Relaxed surfaces of ReWMo7 (C2/m)

Miller indices refer to the conventional cell with roughly a = 4.5 Å, b = 3.1 Å, c = 39.9 Å, beta = 90.8°. A slab's termination, or an adsorbate's site, needn't be the most stable one. Unless it was free, the lattice is the bulk crystal's, which may come from another functional.

A (001) slab (14 Mo, 2 Re and 2 W atoms), relaxed in r2SCAN:
18
Lattice="2.7327 0 0 0.9269 2.5707 0 0 0 52.5513" pbc="T T F"
Re 0.684 0.481 7.447
W 2.514 1.766 9.538
Mo 0.685 0.481 11.797
Mo 2.515 1.767 14.029
Mo 0.687 0.482 16.251
Mo 2.518 1.769 18.482
Mo 0.69 0.485 20.705
Mo 2.522 1.771 22.935
Mo 0.694 0.488 25.162
Mo 2.526 1.774 27.389
Mo 0.698 0.49 29.617
Mo 2.53 1.777 31.846
Mo 0.702 0.493 34.07
Mo 2.533 1.779 36.3
Mo 0.704 0.495 38.522
Mo 2.535 1.781 40.754
W 0.706 0.496 43.013
Re 2.536 1.781 45.105

A (001) slab with H2O added as an adsorbate (2 H, 84 Mo, 1 O, 12 Re and 12 W atoms), relaxed in r2SCAN with the first 54 atoms held:
111
Lattice="-3.6115 5.1413 0 -6.3923 -2.5707 0 0 0 52.5513" pbc="T T F"
Re -5.708 -2.09 6.197
Re -7.514 0.481 6.197
Re -4.781 0.481 6.197
Re -2.048 0.481 6.197
Re -6.587 3.051 6.197
Re -3.854 3.051 6.197
W -6.611 -0.805 8.288
W -3.878 -0.805 8.288
W -8.417 1.766 8.288
W -5.684 1.766 8.288
W -2.951 1.766 8.288
W -4.757 4.337 8.288
Mo -5.707 -2.09 10.547
Mo -7.513 0.481 10.547
Mo -4.781 0.481 10.547
Mo -2.048 0.481 10.547
Mo -6.586 3.052 10.547
Mo -3.854 3.052 10.547
Mo -6.609 -0.804 12.779
Mo -3.877 -0.804 12.779
Mo -8.415 1.767 12.779
Mo -5.683 1.767 12.779
Mo -2.95 1.767 12.779
Mo -4.756 4.338 12.779
Mo -5.705 -2.088 15.001
Mo -7.511 0.482 15.001
Mo -4.779 0.482 15.001
Mo -2.046 0.482 15.001
Mo -6.584 3.053 15.001
Mo -3.852 3.053 15.001
Mo -6.607 -0.802 17.232
Mo -3.874 -0.802 17.232
Mo -8.413 1.769 17.232
Mo -5.68 1.769 17.232
Mo -2.947 1.769 17.232
Mo -4.753 4.34 17.232
Mo -5.702 -2.086 19.455
Mo -7.508 0.485 19.455
Mo -4.775 0.485 19.455
Mo -2.043 0.485 19.455
Mo -6.581 3.055 19.455
Mo -3.848 3.055 19.455
Mo -6.603 -0.799 21.685
Mo -3.87 -0.799 21.685
Mo -8.409 1.771 21.685
Mo -5.676 1.771 21.685
Mo -2.944 1.771 21.685
Mo -4.749 4.342 21.685
Mo -5.698 -2.083 23.912
Mo -7.504 0.488 23.912
Mo -4.771 0.488 23.912
Mo -2.039 0.488 23.912
Mo -6.577 3.058 23.912
Mo -3.844 3.058 23.912
Mo -6.601 -0.798 26.138
Mo -3.868 -0.798 26.138
Mo -8.407 1.772 26.138
Mo -5.674 1.772 26.138
Mo -2.941 1.772 26.139
Mo -4.747 4.343 26.138
Mo -5.698 -2.085 28.363
Mo -7.503 0.486 28.364
Mo -4.771 0.486 28.362
Mo -2.039 0.486 28.363
Mo -6.577 3.057 28.363
Mo -3.845 3.057 28.364
Mo -6.601 -0.8 30.592
Mo -3.868 -0.8 30.593
Mo -8.406 1.771 30.592
Mo -5.674 1.771 30.593
Mo -2.941 1.771 30.592
Mo -4.747 4.341 30.592
Mo -5.698 -2.086 32.815
Mo -7.504 0.485 32.814
Mo -4.771 0.485 32.815
Mo -2.039 0.485 32.816
Mo -6.577 3.056 32.815
Mo -3.844 3.056 32.814
Mo -6.601 -0.801 35.044
Mo -3.868 -0.801 35.045
Mo -8.407 1.77 35.044
Mo -5.674 1.77 35.045
Mo -2.941 1.77 35.044
Mo -4.747 4.341 35.043
Mo -5.699 -2.086 37.267
Mo -7.503 0.485 37.267
Mo -4.771 0.485 37.268
Mo -2.038 0.485 37.268
Mo -6.576 3.055 37.267
Mo -3.845 3.055 37.267
Mo -6.601 -0.801 39.499
Mo -3.87 -0.802 39.493
Mo -8.406 1.771 39.498
Mo -5.675 1.769 39.499
Mo -2.94 1.769 39.499
Mo -4.748 4.341 39.5
W -3.844 3.055 41.742
W -5.689 -2.078 41.76
W -7.504 0.483 41.754
W -4.769 0.485 41.762
W -2.051 0.475 41.754
W -6.58 3.056 41.768
Re -6.621 -0.8 43.844
Re -8.396 1.753 43.849
Re -2.947 1.791 43.827
Re -4.711 4.325 43.823
Re -3.903 -0.816 43.914
Re -5.67 1.775 43.866
O -3.734 -0.777 46.22
H -3.161 -0.009 46.364
H -6.78 3.591 46.367

A (001) slab with NH3 added as an adsorbate (3 H, 84 Mo, 1 N, 12 Re and 12 W atoms), relaxed in r2SCAN with the first 54 atoms held:
112
Lattice="-3.6115 5.1413 0 -6.3923 -2.5707 0 0 0 52.5513" pbc="T T F"
Re -5.708 -2.09 6.197
Re -7.514 0.481 6.197
Re -4.781 0.481 6.197
Re -2.048 0.481 6.197
Re -6.587 3.051 6.197
Re -3.854 3.051 6.197
W -6.611 -0.805 8.288
W -3.878 -0.805 8.288
W -8.417 1.766 8.288
W -5.684 1.766 8.288
W -2.951 1.766 8.288
W -4.757 4.337 8.288
Mo -5.707 -2.09 10.547
Mo -7.513 0.481 10.547
Mo -4.781 0.481 10.547
Mo -2.048 0.481 10.547
Mo -6.586 3.052 10.547
Mo -3.854 3.052 10.547
Mo -6.609 -0.804 12.779
Mo -3.877 -0.804 12.779
Mo -8.415 1.767 12.779
Mo -5.683 1.767 12.779
Mo -2.95 1.767 12.779
Mo -4.756 4.338 12.779
Mo -5.705 -2.088 15.001
Mo -7.511 0.482 15.001
Mo -4.779 0.482 15.001
Mo -2.046 0.482 15.001
Mo -6.584 3.053 15.001
Mo -3.852 3.053 15.001
Mo -6.607 -0.802 17.232
Mo -3.874 -0.802 17.232
Mo -8.413 1.769 17.232
Mo -5.68 1.769 17.232
Mo -2.947 1.769 17.232
Mo -4.753 4.34 17.232
Mo -5.702 -2.086 19.455
Mo -7.508 0.485 19.455
Mo -4.775 0.485 19.455
Mo -2.043 0.485 19.455
Mo -6.581 3.055 19.455
Mo -3.848 3.055 19.455
Mo -6.603 -0.799 21.685
Mo -3.87 -0.799 21.685
Mo -8.409 1.771 21.685
Mo -5.676 1.771 21.685
Mo -2.944 1.771 21.685
Mo -4.749 4.342 21.685
Mo -5.698 -2.083 23.912
Mo -7.504 0.488 23.912
Mo -4.771 0.488 23.912
Mo -2.039 0.488 23.912
Mo -6.577 3.058 23.912
Mo -3.844 3.058 23.912
Mo -6.601 -0.798 26.138
Mo -3.868 -0.798 26.138
Mo -8.407 1.773 26.139
Mo -5.674 1.773 26.139
Mo -2.941 1.773 26.139
Mo -4.747 4.344 26.138
Mo -5.698 -2.083 28.364
Mo -7.503 0.488 28.365
Mo -4.771 0.488 28.363
Mo -2.038 0.488 28.364
Mo -6.577 3.059 28.363
Mo -3.845 3.058 28.365
Mo -6.601 -0.797 30.594
Mo -3.868 -0.797 30.594
Mo -8.406 1.773 30.593
Mo -5.674 1.773 30.595
Mo -2.941 1.773 30.593
Mo -4.747 4.344 30.594
Mo -5.697 -2.083 32.818
Mo -7.504 0.488 32.816
Mo -4.77 0.488 32.818
Mo -2.038 0.488 32.818
Mo -6.577 3.059 32.818
Mo -3.844 3.059 32.816
Mo -6.6 -0.797 35.046
Mo -3.868 -0.797 35.048
Mo -8.407 1.774 35.047
Mo -5.674 1.774 35.047
Mo -2.94 1.774 35.047
Mo -4.746 4.344 35.046
Mo -5.698 -2.082 37.27
Mo -7.501 0.489 37.27
Mo -4.77 0.488 37.271
Mo -2.037 0.489 37.27
Mo -6.576 3.06 37.271
Mo -3.845 3.059 37.27
Mo -6.6 -0.798 39.504
Mo -3.867 -0.796 39.495
Mo -8.407 1.775 39.503
Mo -5.673 1.775 39.504
Mo -2.939 1.773 39.503
Mo -4.746 4.347 39.504
W -5.681 -2.068 41.764
W -7.505 0.487 41.754
W -4.77 0.492 41.766
W -2.052 0.477 41.763
W -6.576 3.057 41.765
W -3.842 3.062 41.751
Re -6.63 -0.788 43.844
Re -8.401 1.755 43.846
Re -2.949 1.796 43.842
Re -4.715 4.334 43.837
Re -3.868 -0.795 43.944
Re -5.674 1.772 43.87
N -3.827 -0.777 46.19
H -4.701 -0.405 46.544
H -3.064 -0.197 46.522
H -7.311 3.42 46.538
